Relaxed structures from a DFT study of interstitial H at the Σ9 (114)[1-10] symmetric tilt grain boundary in bcc Mo; one H atom per 0.21 nm² of boundary, pulled along its normal at 0 K with the lateral lattice held, 36-site bicrystal 4.5 Å across at its narrowest with boundaries 14 Å apart

They can include metastable forms, forms that only their symmetry keeps from distorting, and reference structures, such as a clean host or a free molecule. Many lattices were held, and may come from another functional. Learned potentials proposed many of the starting structures, and made any amorphous part.

A periodic cell (2 H and 36 Mo atoms), relaxed in r2SCAN with the lattice held, which leaves a compressive stress of 1.3 GPa along z:
38
Lattice="4.4621 0 0 -2.2311 4.7328 0 0 0 27.332" pbc="T T T"
Mo 1.126 1.093 0.107
H 3.222 1.1 0.115
Mo 1.117 3.767 0.116
Mo -1.118 3.126 1.485
Mo 3.343 0.57 2.185
Mo 1.11 2.606 2.879
Mo 1.112 0.008 3.583
Mo 3.343 2.086 4.377
Mo 1.113 4.204 5.09
Mo 1.112 1.578 5.842
Mo -1.12 3.692 6.551
Mo 3.342 1.04 7.346
Mo 1.111 3.155 8.054
Mo 1.11 0.528 8.807
Mo -1.12 2.646 9.519
Mo 1.111 4.724 10.314
Mo 1.112 2.127 11.017
Mo -1.12 4.163 11.712
Mo 3.341 1.606 12.412
Mo 1.106 0.967 13.781
H -0.994 3.635 13.782
Mo 1.096 3.642 13.784
Mo 3.341 1.606 15.15
Mo -1.121 4.163 15.85
Mo 1.112 2.128 16.545
Mo 1.111 4.725 17.248
Mo -1.12 2.647 18.043
Mo 1.11 0.529 18.756
Mo 1.111 3.156 19.508
Mo 3.342 1.042 20.217
Mo -1.12 3.694 21.012
Mo 1.111 1.58 21.72
Mo 1.112 4.207 22.473
Mo 3.343 2.089 23.185
Mo 1.111 0.011 23.98
Mo 1.111 2.608 24.683
Mo 3.343 0.572 25.379
Mo -1.118 3.129 26.078

A periodic cell (2 H and 36 Mo atoms), relaxed in r2SCAN with the lattice held, which leaves a tensile stress of 9.1 GPa along z:
38
Lattice="4.4621 0 0 -2.2311 4.7328 0 0 0 28.152" pbc="T T T"
H 3.235 0.981 0.058
Mo 1.118 3.688 0.135
Mo -1.12 3.077 1.548
Mo 3.341 0.51 2.281
Mo 1.108 2.572 2.98
Mo -1.121 4.703 3.712
Mo 3.342 2.046 4.519
Mo 1.112 4.179 5.261
Mo 1.113 1.563 6.026
Mo -1.119 3.685 6.745
Mo 3.343 1.043 7.568
Mo 1.111 3.165 8.287
Mo 1.112 0.549 9.051
Mo -1.118 2.682 9.794
Mo 3.345 0.025 10.6
Mo 1.116 2.156 11.333
Mo -1.117 4.217 12.031
Mo 3.345 1.65 12.764
Mo 1.112 1.039 14.177
H -1.081 3.736 14.27
Mo 1.112 3.675 14.553
Mo 3.345 1.594 15.629
Mo -1.116 4.172 16.322
Mo 1.115 2.117 17.073
Mo 1.115 4.73 17.798
Mo -1.116 2.642 18.596
Mo 1.115 0.522 19.32
Mo 1.116 3.155 20.101
Mo 3.347 1.041 20.832
Mo -1.116 3.689 21.632
Mo 1.115 1.576 22.364
Mo 1.116 4.209 23.145
Mo 3.347 2.088 23.869
Mo 1.115 0 24.666
Mo 1.115 2.613 25.391
Mo 3.346 0.558 26.144
Mo -1.115 3.136 26.834
Mo 1.127 1.052 27.909

A periodic cell (2 H and 36 Mo atoms), relaxed in r2SCAN with the lattice held, which leaves a tensile stress of 17.6 GPa along z:
38
Lattice="4.4621 0 0 -2.2311 4.7328 0 0 0 28.9719" pbc="T T T"
Mo 1.116 3.628 0.141
Mo -1.118 3.054 1.616
Mo 3.343 0.48 2.374
Mo 1.112 2.565 3.091
Mo -1.117 4.692 3.84
Mo 3.346 2.035 4.665
Mo 1.115 4.174 5.426
Mo 1.116 1.561 6.209
Mo -1.116 3.689 6.94
Mo 3.346 1.052 7.787
Mo 1.115 3.18 8.517
Mo 1.115 0.566 9.3
Mo -1.115 2.706 10.061
Mo 3.348 0.049 10.886
Mo 1.118 2.176 11.635
Mo -1.114 4.261 12.353
Mo 3.348 1.687 13.11
Mo 1.113 1.112 14.585
H -1.034 3.838 14.809
Mo 1.107 3.725 15.124
Mo 3.346 1.626 16.112
Mo -1.116 4.208 16.818
Mo 1.114 2.14 17.596
Mo 3.345 0.022 18.346
Mo -1.118 2.657 19.154
Mo 1.113 0.533 19.891
Mo 1.114 3.166 20.691
Mo 3.346 1.048 21.443
Mo -1.117 3.69 22.255
Mo 1.115 1.572 23.006
Mo 1.115 4.204 23.807
Mo 3.346 2.08 24.544
Mo -1.117 4.715 25.352
Mo 1.114 2.598 26.102
Mo 3.345 0.53 26.879
Mo -1.117 3.112 27.586
Mo 1.122 1.015 28.576
H 3.261 0.905 28.883

A periodic cell (2 H and 36 Mo atoms), relaxed in r2SCAN with the lattice held, which leaves a tensile stress of 23.9 GPa along z:
38
Lattice="4.4621 0 0 -2.2311 4.7328 0 0 0 29.7919" pbc="T T T"
Mo 1.117 3.555 0.136
Mo -1.118 3.012 1.69
Mo 3.343 0.442 2.481
Mo 1.114 2.547 3.207
Mo -1.117 4.674 3.971
Mo 3.347 2.02 4.817
Mo 1.116 4.164 5.595
Mo 1.116 1.554 6.393
Mo -1.115 3.688 7.136
Mo 3.347 1.052 8
Mo 1.116 3.185 8.743
Mo 1.116 0.576 9.541
Mo -1.115 2.719 10.319
Mo 3.349 0.065 11.165
Mo 1.118 2.192 11.929
Mo -1.112 4.298 12.655
Mo 3.35 1.727 13.446
Mo 1.116 1.188 15.001
H -1.013 3.942 15.372
Mo 1.105 3.771 15.688
Mo 3.349 1.663 16.599
Mo -1.114 4.247 17.331
Mo 1.116 2.171 18.127
Mo 3.346 0.05 18.905
Mo -1.116 2.672 19.717
Mo 1.115 0.545 20.467
Mo 1.116 3.178 21.285
Mo 3.348 1.055 22.056
Mo -1.115 3.688 22.873
Mo 1.117 1.565 23.645
Mo 1.118 4.197 24.462
Mo 3.349 2.071 25.212
Mo -1.113 4.693 26.025
Mo 1.117 2.572 26.803
Mo 3.347 0.496 27.598
Mo -1.116 3.079 28.329
Mo 1.13 0.972 29.243
H 3.236 0.801 29.558

A periodic cell (2 H and 36 Mo atoms), relaxed in r2SCAN with the lattice held, which leaves a tensile stress of 27.9 GPa along z:
38
Lattice="4.4621 0 0 -2.2311 4.7328 0 0 0 30.6119" pbc="T T T"
Mo 1.116 3.451 0.106
Mo -1.116 2.955 1.796
Mo 3.346 0.415 2.622
Mo 1.117 2.528 3.339
Mo -1.114 4.659 4.122
Mo 3.35 2.008 4.984
Mo 1.119 4.153 5.778
Mo 1.119 1.549 6.578
Mo -1.112 3.684 7.337
Mo 3.351 1.049 8.211
Mo 1.12 3.184 8.97
Mo 1.12 0.581 9.77
Mo -1.11 2.725 10.564
Mo 3.353 0.075 11.427
Mo 1.123 2.206 12.211
Mo -1.106 4.319 12.925
Mo 3.356 1.781 13.752
Mo 1.124 1.291 15.447
H -1.002 4.086 15.926
Mo 1.102 3.818 16.284
Mo 3.351 1.706 17.089
Mo -1.113 4.291 17.858
Mo 1.118 2.212 18.674
Mo 3.348 0.083 19.488
Mo -1.114 2.685 20.289
Mo 1.118 0.556 21.055
Mo 1.119 3.186 21.885
Mo 3.351 1.06 22.679
Mo -1.111 3.68 23.486
Mo 1.121 1.555 24.279
Mo 1.122 4.184 25.109
Mo 3.353 2.056 25.875
Mo -1.108 4.658 26.677
Mo 1.122 2.529 27.49
Mo 3.353 0.45 28.305
Mo -1.112 3.035 29.074
Mo 1.138 0.924 29.881
H 3.239 0.657 30.239

A periodic cell (2 H and 36 Mo atoms), relaxed in r2SCAN with the lattice held, which leaves a tensile stress of 28.0 GPa along z:
38
Lattice="4.4621 0 0 -2.2311 4.7328 0 0 0 31.0219" pbc="T T T"
Mo 1.108 3.379 0.022
Mo -1.119 2.926 1.902
Mo 3.345 0.44 2.746
Mo 1.115 2.536 3.424
Mo -1.115 4.669 4.223
Mo 3.349 2.015 5.086
Mo 1.119 4.155 5.887
Mo 1.119 1.557 6.67
Mo -1.111 3.685 7.441
Mo 3.352 1.051 8.31
Mo 1.122 3.179 9.082
Mo 1.122 0.581 9.864
Mo -1.108 2.721 10.665
Mo 3.356 0.067 11.529
Mo 1.126 2.2 12.328
Mo -1.104 4.296 13.005
Mo 3.36 1.813 13.849
Mo 1.132 1.362 15.746
H -0.952 4.173 16.239
Mo 1.094 3.823 16.638
Mo 3.352 1.729 17.352
Mo -1.114 4.318 18.16
Mo 1.118 2.236 18.98
Mo 3.346 0.102 19.807
Mo -1.115 2.689 20.59
Mo 1.118 0.562 21.369
Mo 1.119 3.188 22.198
Mo 3.351 1.064 23.002
Mo -1.111 3.674 23.79
Mo 1.121 1.55 24.594
Mo 1.122 4.175 25.423
Mo 3.355 2.048 26.202
Mo -1.107 4.636 26.984
Mo 1.122 2.502 27.812
Mo 3.354 0.42 28.631
Mo -1.112 3.009 29.436
Mo 1.147 0.914 30.156
H 3.19 0.568 30.552

A periodic cell (2 H and 36 Mo atoms), relaxed in PBEsol with the lattice held, which leaves a compressive stress of 1.4 GPa along z:
38
Lattice="4.4291 0 0 -2.2146 4.6978 0 0 0 27.1301" pbc="T T T"
Mo 1.116 1.08 0.108
H 3.291 1.136 0.108
Mo 1.112 3.758 0.106
Mo -1.104 3.107 1.46
Mo 3.324 0.566 2.169
Mo 1.109 2.581 2.841
Mo 1.109 0.002 3.556
Mo 3.323 2.071 4.335
Mo 1.109 4.171 5.045
Mo 1.108 1.564 5.789
Mo -1.106 3.662 6.497
Mo 3.323 1.031 7.281
Mo 1.108 3.128 7.99
Mo 1.107 0.522 8.734
Mo -1.107 2.622 9.443
Mo 1.107 4.691 10.222
Mo 1.107 2.112 10.938
Mo -1.108 4.127 11.609
Mo 3.319 1.586 12.318
Mo 1.103 0.934 13.671
H -1.083 3.556 13.673
Mo 1.1 3.612 13.671
Mo 3.319 1.587 15.025
Mo -1.109 4.127 15.735
Mo 1.106 2.112 16.406
Mo 1.106 4.691 17.121
Mo -1.108 2.622 17.9
Mo 1.106 0.522 18.61
Mo 1.107 3.128 19.354
Mo 3.322 1.031 20.062
Mo -1.108 3.662 20.846
Mo 1.107 1.564 21.554
Mo 1.108 4.171 22.298
Mo 3.322 2.071 23.008
Mo 1.108 0.001 23.787
Mo 1.107 2.58 24.502
Mo 3.323 0.565 25.173
Mo -1.104 3.106 25.883

A periodic cell (2 H and 36 Mo atoms), relaxed in PBEsol with the lattice held, which leaves a tensile stress of 10.2 GPa along z:
38
Lattice="4.4291 0 0 -2.2146 4.6978 0 0 0 27.944" pbc="T T T"
Mo 1.105 1.079 0.129
H 3.288 1.106 0.116
Mo 1.101 3.745 0.109
Mo -1.114 3.087 1.514
Mo 3.314 0.543 2.248
Mo 1.099 2.574 2.937
Mo -1.115 4.683 3.68
Mo 3.314 2.059 4.469
Mo 1.1 4.165 5.204
Mo 1.1 1.562 5.966
Mo -1.115 3.662 6.692
Mo 3.315 1.037 7.499
Mo 1.1 3.137 8.225
Mo 1.1 0.534 8.987
Mo -1.115 2.64 9.722
Mo 3.315 0.016 10.511
Mo 1.101 2.124 11.254
Mo -1.115 4.155 11.943
Mo 3.314 1.611 12.678
Mo 1.099 0.951 14.082
H -1.091 3.59 14.079
Mo 1.095 3.618 14.071
Mo 3.314 1.611 15.486
Mo -1.115 4.155 16.221
Mo 1.101 2.124 16.908
Mo 3.314 0.015 17.652
Mo -1.115 2.639 18.441
Mo 1.099 0.533 19.177
Mo 1.099 3.135 19.938
Mo 3.315 1.034 20.664
Mo -1.115 3.66 21.471
Mo 1.1 1.559 22.197
Mo 1.1 4.161 22.958
Mo 3.314 2.055 23.695
Mo -1.115 4.679 24.483
Mo 1.099 2.57 25.227
Mo 3.314 0.54 25.914
Mo -1.114 3.084 26.65

A periodic cell (2 H and 36 Mo atoms), relaxed in PBEsol with the lattice held, which leaves a tensile stress of 18.4 GPa along z:
38
Lattice="4.4291 0 0 -2.2146 4.6978 0 0 0 28.7579" pbc="T T T"
Mo 1.099 3.626 0.098
H 3.343 0.964 0.3
Mo 1.092 1.008 0.577
Mo -1.116 3.077 1.596
Mo 3.313 0.517 2.317
Mo 1.099 2.571 3.072
Mo -1.117 4.672 3.823
Mo 3.313 2.058 4.622
Mo 1.098 4.166 5.36
Mo 1.098 1.555 6.151
Mo -1.116 3.656 6.901
Mo 3.314 1.035 7.709
Mo 1.1 3.136 8.458
Mo 1.099 0.525 9.249
Mo -1.115 2.632 9.987
Mo 3.314 0.019 10.787
Mo 1.099 2.119 11.538
Mo -1.115 4.173 12.292
Mo 3.314 1.613 13.013
Mo 1.102 3.681 14.033
H -1.113 3.723 14.304
Mo 1.099 1.062 14.512
Mo 3.314 1.649 15.964
Mo -1.114 4.211 16.721
Mo 1.101 2.146 17.43
Mo 3.315 0.038 18.194
Mo -1.115 2.67 18.995
Mo 1.099 0.55 19.757
Mo 1.099 3.144 20.535
Mo 3.315 1.033 21.268
Mo -1.114 3.65 22.099
Mo 1.102 1.539 22.833
Mo 1.101 4.133 23.611
Mo 3.316 2.013 24.373
Mo -1.114 4.645 25.174
Mo 1.1 2.538 25.938
Mo 3.316 0.473 26.646
Mo -1.113 3.035 27.404

A periodic cell (2 H and 36 Mo atoms), relaxed in PBEsol with the lattice held, which leaves a tensile stress of 24.9 GPa along z:
38
Lattice="4.4291 0 0 -2.2146 4.6978 0 0 0 29.5718" pbc="T T T"
Mo 1.097 3.548 0.099
H 3.335 0.869 0.453
Mo 1.092 0.961 0.737
Mo -1.117 3.045 1.67
Mo 3.312 0.479 2.412
Mo 1.098 2.543 3.189
Mo -1.117 4.644 3.965
Mo 3.312 2.042 4.773
Mo 1.098 4.151 5.523
Mo 1.097 1.541 6.331
Mo -1.117 3.647 7.101
Mo 3.313 1.032 7.916
Mo 1.099 3.138 8.685
Mo 1.099 0.528 9.494
Mo -1.115 2.637 10.243
Mo 3.314 0.035 11.051
Mo 1.099 2.137 11.828
Mo -1.116 4.2 12.604
Mo 3.314 1.635 13.346
Mo 1.102 3.718 14.28
H -1.126 3.81 14.563
Mo 1.099 1.131 14.918
Mo 3.312 1.686 16.441
Mo -1.117 4.247 17.226
Mo 1.098 2.156 17.953
Mo 3.312 0.05 18.729
Mo -1.117 2.682 19.551
Mo 1.097 0.558 20.329
Mo 1.097 3.149 21.124
Mo 3.313 1.032 21.869
Mo -1.116 3.647 22.719
Mo 1.099 1.53 23.464
Mo 1.099 4.121 24.259
Mo 3.314 1.997 25.037
Mo -1.115 4.629 25.859
Mo 1.099 2.522 26.635
Mo 3.314 0.432 27.362
Mo -1.115 2.992 28.147

A periodic cell (2 H and 36 Mo atoms), relaxed in PBEsol with the lattice held, which leaves a tensile stress of 29.3 GPa along z:
38
Lattice="4.4291 0 0 -2.2146 4.6978 0 0 0 30.3857" pbc="T T T"
Mo 1.1 3.463 0.115
H 3.317 0.756 0.585
Mo 1.1 0.921 0.905
Mo -1.114 3.018 1.747
Mo 3.316 0.449 2.518
Mo 1.102 2.515 3.318
Mo -1.113 4.622 4.126
Mo 3.316 2.035 4.93
Mo 1.102 4.146 5.694
Mo 1.101 1.538 6.517
Mo -1.113 3.646 7.307
Mo 3.317 1.042 8.116
Mo 1.103 3.15 8.906
Mo 1.102 0.541 9.729
Mo -1.112 2.653 10.493
Mo 3.317 0.065 11.297
Mo 1.102 2.173 12.106
Mo -1.113 4.238 12.905
Mo 3.317 1.668 13.677
Mo 1.105 3.766 14.516
H -1.124 3.933 14.838
Mo 1.103 1.223 15.309
Mo 3.315 1.736 16.944
Mo -1.114 4.276 17.757
Mo 1.1 2.171 18.49
Mo 3.315 0.06 19.279
Mo -1.115 2.688 20.122
Mo 1.1 0.564 20.913
Mo 1.1 3.149 21.718
Mo 3.315 1.03 22.476
Mo -1.114 3.644 23.337
Mo 1.101 1.524 24.096
Mo 1.102 4.111 24.901
Mo 3.316 1.986 25.692
Mo -1.113 4.615 26.534
Mo 1.101 2.505 27.323
Mo 3.316 0.4 28.056
Mo -1.113 2.942 28.87

A periodic cell (2 H and 36 Mo atoms), relaxed in PBEsol with the lattice held, which leaves a tensile stress of 30.4 GPa along z:
38
Lattice="4.4291 0 0 -2.2146 4.6978 0 0 0 30.7926" pbc="T T T"
Mo 1.1 3.4 0.166
H 3.321 0.678 0.673
Mo 1.101 0.896 1.022
Mo -1.112 2.995 1.8
Mo 3.318 0.422 2.596
Mo 1.103 2.489 3.406
Mo -1.112 4.6 4.23
Mo 3.317 2.024 5.025
Mo 1.103 4.136 5.798
Mo 1.102 1.529 6.624
Mo -1.112 3.638 7.425
Mo 3.318 1.041 8.225
Mo 1.103 3.151 9.025
Mo 1.103 0.544 9.851
Mo -1.112 2.656 10.624
Mo 3.317 0.079 11.42
Mo 1.102 2.19 12.243
Mo -1.112 4.257 13.052
Mo 3.317 1.686 13.846
Mo 1.104 3.785 14.631
H -1.12 4 14.977
Mo 1.103 1.278 15.484
Mo 3.315 1.776 17.218
Mo -1.115 4.292 18.046
Mo 1.1 2.188 18.768
Mo 3.314 0.074 19.567
Mo -1.115 2.703 20.415
Mo 1.1 0.58 21.213
Mo 1.1 3.162 22.014
Mo 3.315 1.044 22.783
Mo -1.114 3.657 23.644
Mo 1.101 1.54 24.412
Mo 1.102 4.121 25.213
Mo 3.316 1.997 26.011
Mo -1.113 4.626 26.86
Mo 1.101 2.512 27.66
Mo 3.316 0.409 28.379
Mo -1.113 2.92 29.207

A periodic cell (2 H and 36 Mo atoms), relaxed in RPBE with the lattice held, which leaves a compressive stress of 1.5 GPa along z:
38
Lattice="4.4933 0 0 -2.2466 4.7659 0 0 0 27.5231" pbc="T T T"
Mo 1.139 1.099 0.111
H 3.213 1.086 0.111
Mo 1.128 3.797 0.112
Mo -1.123 3.147 1.49
Mo 3.369 0.57 2.202
Mo 1.12 2.615 2.892
Mo 1.122 0.001 3.608
Mo 3.369 2.096 4.405
Mo 1.123 4.228 5.122
Mo 1.122 1.583 5.879
Mo -1.125 3.712 6.593
Mo 3.369 1.041 7.392
Mo 1.122 3.17 8.106
Mo 1.121 0.525 8.863
Mo -1.125 2.657 9.58
Mo 1.122 4.752 10.377
Mo 1.123 2.138 11.092
Mo -1.126 4.183 11.783
Mo 3.367 1.606 12.494
Mo 1.115 0.956 13.873
H -0.97 3.667 13.87
Mo 1.103 3.654 13.875
Mo 3.366 1.606 15.252
Mo -1.127 4.183 15.964
Mo 1.122 2.138 16.654
Mo 1.121 4.753 17.37
Mo -1.126 2.658 18.166
Mo 1.119 0.526 18.883
Mo 1.121 3.17 19.641
Mo 3.367 1.042 20.354
Mo -1.126 3.713 21.154
Mo 1.121 1.584 21.867
Mo 1.122 4.229 22.625
Mo 3.368 2.097 23.342
Mo 1.121 0.002 24.138
Mo 1.119 2.616 24.854
Mo 3.368 0.571 25.544
Mo -1.124 3.148 26.256

A periodic cell (2 H and 36 Mo atoms), relaxed in RPBE with the lattice held, which leaves a tensile stress of 8.2 GPa along z:
38
Lattice="4.4933 0 0 -2.2466 4.7659 0 0 0 28.3488" pbc="T T T"
H 3.222 0.998 0.032
Mo 1.126 3.731 0.129
Mo -1.129 3.108 1.552
Mo 3.363 0.519 2.293
Mo 1.114 2.588 2.992
Mo -1.129 4.732 3.739
Mo 3.365 2.059 4.544
Mo 1.119 4.204 5.292
Mo 1.119 1.569 6.063
Mo -1.128 3.705 6.788
Mo 3.365 1.044 7.615
Mo 1.119 3.18 8.341
Mo 1.118 0.545 9.111
Mo -1.127 2.69 9.859
Mo 3.367 0.017 10.665
Mo 1.123 2.161 11.411
Mo -1.125 4.231 12.11
Mo 3.368 1.642 12.851
Mo 1.113 1.023 14.275
H -0.992 3.755 14.376
Mo 1.102 3.685 14.628
Mo 3.363 1.602 15.732
Mo -1.128 4.197 16.439
Mo 1.118 2.131 17.184
Mo 1.118 4.762 17.919
Mo -1.129 2.658 18.721
Mo 1.117 0.523 19.452
Mo 1.118 3.174 20.237
Mo 3.366 1.046 20.973
Mo -1.128 3.713 21.781
Mo 1.119 1.585 22.517
Mo 1.121 4.236 23.302
Mo 3.367 2.1 24.032
Mo -1.127 4.762 24.835
Mo 1.12 2.626 25.569
Mo 3.366 0.56 26.315
Mo -1.125 3.154 27.021
Mo 1.137 1.069 28.126

A periodic cell (2 H and 36 Mo atoms), relaxed in RPBE with the lattice held, which leaves a tensile stress of 15.9 GPa along z:
38
Lattice="4.4933 0 0 -2.2466 4.7659 0 0 0 29.1745" pbc="T T T"
Mo 1.126 3.66 0.135
Mo -1.127 3.079 1.62
Mo 3.366 0.482 2.386
Mo 1.119 2.578 3.104
Mo -1.125 4.717 3.867
Mo 3.369 2.041 4.69
Mo 1.123 4.193 5.458
Mo 1.123 1.561 6.247
Mo -1.123 3.704 6.985
Mo 3.37 1.047 7.835
Mo 1.123 3.189 8.571
Mo 1.123 0.557 9.36
Mo -1.123 2.708 10.129
Mo 3.371 0.033 10.952
Mo 1.126 2.173 11.714
Mo -1.121 4.268 12.433
Mo 3.372 1.671 13.199
Mo 1.119 1.09 14.684
H -0.993 3.836 14.942
Mo 1.11 3.726 15.21
Mo 3.37 1.625 16.217
Mo -1.122 4.225 16.938
Mo 1.123 2.144 17.711
Mo 3.369 0.012 18.469
Mo -1.125 2.664 19.283
Mo 1.121 0.526 20.025
Mo 1.122 3.177 20.83
Mo 3.37 1.045 21.587
Mo -1.124 3.705 22.407
Mo 1.123 1.573 23.164
Mo 1.124 4.224 23.968
Mo 3.37 2.085 24.711
Mo -1.124 4.738 25.525
Mo 1.122 2.606 26.283
Mo 3.368 0.525 27.056
Mo -1.125 3.125 27.776
Mo 1.136 1.025 28.784
H 3.237 0.915 29.051

A periodic cell (2 H and 36 Mo atoms), relaxed in RPBE with the lattice held, which leaves a tensile stress of 21.6 GPa along z:
38
Lattice="4.4933 0 0 -2.2466 4.7659 0 0 0 30.0002" pbc="T T T"
Mo 1.121 3.591 0.132
Mo -1.129 3.041 1.696
Mo 3.364 0.449 2.493
Mo 1.118 2.566 3.225
Mo -1.127 4.705 4.001
Mo 3.367 2.031 4.846
Mo 1.121 4.186 5.631
Mo 1.121 1.558 6.436
Mo -1.125 3.705 7.185
Mo 3.368 1.049 8.053
Mo 1.121 3.197 8.803
Mo 1.121 0.568 9.608
Mo -1.124 2.724 10.392
Mo 3.37 0.049 11.237
Mo 1.123 2.188 12.013
Mo -1.122 4.305 12.745
Mo 3.371 1.714 13.542
Mo 1.12 1.165 15.107
H -0.999 3.932 15.497
Mo 1.107 3.768 15.785
Mo 3.37 1.656 16.711
Mo -1.124 4.259 17.453
Mo 1.122 2.171 18.248
Mo 3.367 0.038 19.034
Mo -1.127 2.677 19.853
Mo 1.119 0.537 20.608
Mo 1.12 3.187 21.431
Mo 3.368 1.051 22.207
Mo -1.127 3.704 23.032
Mo 1.121 1.567 23.808
Mo 1.122 4.218 24.632
Mo 3.368 2.077 25.387
Mo -1.126 4.717 26.206
Mo 1.12 2.584 26.992
Mo 3.365 0.496 27.786
Mo -1.129 3.1 28.528
Mo 1.134 0.988 29.456
H 3.237 0.824 29.742

A periodic cell (2 H and 36 Mo atoms), relaxed in RPBE with the lattice held, which leaves a tensile stress of 25.3 GPa along z:
38
Lattice="4.4933 0 0 -2.2466 4.7659 0 0 0 30.8259" pbc="T T T"
Mo 1.115 3.495 0.1
Mo -1.132 2.988 1.805
Mo 3.361 0.43 2.633
Mo 1.116 2.555 3.36
Mo -1.129 4.7 4.153
Mo 3.365 2.027 5.016
Mo 1.119 4.183 5.815
Mo 1.119 1.561 6.624
Mo -1.127 3.71 7.39
Mo 3.367 1.056 8.266
Mo 1.12 3.205 9.032
Mo 1.12 0.582 9.841
Mo -1.125 2.738 10.639
Mo 3.369 0.065 11.503
Mo 1.123 2.209 12.296
Mo -1.122 4.333 13.022
Mo 3.371 1.775 13.851
Mo 1.122 1.265 15.555
H -1.006 4.064 16.045
Mo 1.1 3.813 16.383
Mo 3.368 1.695 17.205
Mo -1.128 4.3 17.98
Mo 1.118 2.211 18.798
Mo 3.363 0.071 19.618
Mo -1.13 2.692 20.427
Mo 1.117 0.549 21.198
Mo 1.118 3.198 22.034
Mo 3.365 1.059 22.832
Mo -1.129 3.7 23.647
Mo 1.119 1.561 24.446
Mo 1.119 4.21 25.282
Mo 3.366 2.067 26.052
Mo -1.126 4.688 26.861
Mo 1.118 2.548 27.682
Mo 3.365 0.459 28.499
Mo -1.13 3.065 29.274
Mo 1.135 0.947 30.095
H 3.247 0.695 30.434

A periodic cell (2 H and 36 Mo atoms), relaxed in RPBE with the lattice held, which leaves a tensile stress of 25.0 GPa along z:
38
Lattice="4.4933 0 0 -2.2466 4.7659 0 0 0 31.2387" pbc="T T T"
Mo -1.132 2.956 1.929
Mo 3.364 0.458 2.767
Mo 1.119 2.56 3.456
Mo -1.127 4.707 4.261
Mo 3.368 2.031 5.124
Mo 1.122 4.18 5.93
Mo 1.122 1.564 6.72
Mo -1.123 3.705 7.498
Mo 3.37 1.052 8.367
Mo 1.125 3.192 9.145
Mo 1.125 0.576 9.935
Mo -1.121 2.726 10.74
Mo 3.373 0.05 11.603
Mo 1.128 2.196 12.41
Mo -1.117 4.297 13.097
Mo 3.377 1.802 13.934
Mo 1.132 1.344 15.883
H -0.97 4.142 16.374
Mo 1.101 3.826 16.75
Mo 3.372 1.724 17.481
Mo -1.124 4.335 18.294
Mo 1.123 2.24 19.117
Mo 3.367 0.095 19.947
Mo -1.127 2.703 20.736
Mo 1.121 0.561 21.52
Mo 1.122 3.206 22.354
Mo 3.369 1.067 23.16
Mo -1.124 3.698 23.956
Mo 1.123 1.559 24.763
Mo 1.124 4.204 25.597
Mo 3.372 2.062 26.38
Mo -1.121 4.67 27.171
Mo 1.123 2.525 28
Mo 3.37 0.431 28.824
Mo -1.126 3.041 29.634
Mo 1.144 0.94 30.37
H 3.218 0.627 30.744
Mo 1.115 3.424 31.234

A periodic cell (2 H and 36 Mo atoms), relaxed in RPBE with the lattice held, which leaves a tensile stress of 25.6 GPa along z:
38
Lattice="4.4933 0 0 -2.2466 4.7659 0 0 0 31.0323" pbc="T T T"
Mo 1.116 3.454 0.063
Mo -1.13 2.966 1.852
Mo 3.363 0.432 2.688
Mo 1.118 2.55 3.4
Mo -1.128 4.697 4.2
Mo 3.367 2.024 5.066
Mo 1.121 4.178 5.869
Mo 1.12 1.559 6.671
Mo -1.125 3.705 7.444
Mo 3.368 1.052 8.319
Mo 1.122 3.198 9.091
Mo 1.122 0.579 9.894
Mo -1.124 2.733 10.697
Mo 3.371 0.06 11.562
Mo 1.125 2.206 12.361
Mo -1.12 4.325 13.075
Mo 3.373 1.789 13.912
Mo 1.126 1.292 15.691
H -0.993 4.094 16.194
Mo 1.1 3.814 16.545
Mo 3.37 1.7 17.332
Mo -1.126 4.307 18.123
Mo 1.12 2.217 18.943
Mo 3.365 0.074 19.77
Mo -1.128 2.69 20.573
Mo 1.119 0.547 21.35
Mo 1.12 3.194 22.186
Mo 3.368 1.055 22.989
Mo -1.127 3.692 23.798
Mo 1.121 1.552 24.601
Mo 1.122 4.2 25.438
Mo 3.369 2.057 26.214
Mo -1.124 4.672 27.016
Mo 1.121 2.53 27.844
Mo 3.368 0.439 28.665
Mo -1.128 3.046 29.457
Mo 1.139 0.932 30.24
H 3.246 0.653 30.593
